Relaxed structures from a DFT study of perovskite SrTiO3 with 1 Al for Ti and 1 F for O in 4 formula units; lowest arrangement found, stress-free

They can include metastable forms, forms that only their symmetry keeps from distorting, and reference structures, such as a clean host or a free molecule. Many lattices were held, and may come from another functional. Learned potentials proposed many of the starting structures, and made any amorphous part.

A crystal, started in the perovskite structure (AlSr4Ti3O11F), loosely relaxed in PBEsol with the lattice free:
{"group": "Pm", "cell": {"a": 5.485, "b": 7.717, "c": 5.488, "beta": 90.77}, "sites": [["Al", "1b", 0.0085, 0.5, 0.4896], ["F", "1b", 0.7462, 0.5, 0.7222], ["O", "1a", 0.2323, 0, 0.2241], ["O", "1a", 0.2738, 0, 0.7246], ["O", "1a", 0.7293, 0, 0.266], ["O", "1a", 0.7714, 0, 0.7681], ["O", "1b", 0.2377, 0.5, 0.7582], ["O", "1b", 0.2599, 0.5, 0.2645], ["O", "1b", 0.7642, 0.5, 0.2333], ["O", "2c", 0.5073, 0.2522, 0.9888], ["O", "2c", 0.9975, 0.2534, 0.4993], ["Sr", "2c", 0.494, 0.2473, 0.5043], ["Sr", "2c", 0.9921, 0.2493, 0.0039], ["Ti", "1a", 0.493, 0, 0.0028], ["Ti", "1a", 0.992, 0, 0.5065], ["Ti", "1b", 0.4781, 0.5, 0.0208]]}

A crystal, started in the perovskite structure (AlSr4Ti3O11F), relaxed in PBEsol with the lattice free:
{"group": "P4", "cell": {"a": 5.44, "c": 7.835}, "sites": [["Al", "1a", 0, 0, 0.2561], ["F", "1a", 0, 0, 0.0074], ["O", "1a", 0, 0, 0.4953], ["O", "1b", 0.5, 0.5, 0.5021], ["O", "1b", 0.5, 0.5, 0.9981], ["O", "4d", 0.2205, 0.274, 0.7544], ["O", "4d", 0.2405, 0.7487, 0.2464], ["Sr", "2c", 0, 0.5, 0.0034], ["Sr", "2c", 0, 0.5, 0.4828], ["Ti", "1a", 0, 0, 0.7264], ["Ti", "1b", 0.5, 0.5, 0.2402], ["Ti", "1b", 0.5, 0.5, 0.7442]]}

A crystal, started in the perovskite structure (AlSr4Ti3O11F), relaxed in r2SCAN+rVV10 with the lattice free:
{"group": "P4", "cell": {"a": 5.449, "c": 7.827}, "sites": [["Al", "1a", 0, 0, 0.2558], ["F", "1a", 0, 0, 0.0079], ["O", "1a", 0, 0, 0.4948], ["O", "1b", 0.5, 0.5, 0.5018], ["O", "1b", 0.5, 0.5, 0.9981], ["O", "4d", 0.2266, 0.2679, 0.7542], ["O", "4d", 0.2421, 0.7512, 0.246], ["Sr", "2c", 0, 0.5, 0.0033], ["Sr", "2c", 0, 0.5, 0.4835], ["Ti", "1a", 0, 0, 0.7263], ["Ti", "1b", 0.5, 0.5, 0.2411], ["Ti", "1b", 0.5, 0.5, 0.745]]}

A crystal, started in the perovskite structure (AlSr4Ti3O11F), relaxed in LDA with the lattice free:
{"group": "P4", "cell": {"a": 5.389, "c": 7.753}, "sites": [["Al", "1a", 0, 0, 0.2555], ["F", "1a", 0, 0, 0.0062], ["O", "1a", 0, 0, 0.4947], ["O", "1b", 0.5, 0.5, 0.5009], ["O", "1b", 0.5, 0.5, 0.9973], ["O", "4d", 0.2166, 0.2781, 0.7539], ["O", "4d", 0.2392, 0.7479, 0.2454], ["Sr", "2c", 0, 0.5, 0.0048], ["Sr", "2c", 0, 0.5, 0.4839], ["Ti", "1a", 0, 0, 0.7271], ["Ti", "1b", 0.5, 0.5, 0.2425], ["Ti", "1b", 0.5, 0.5, 0.7464]]}
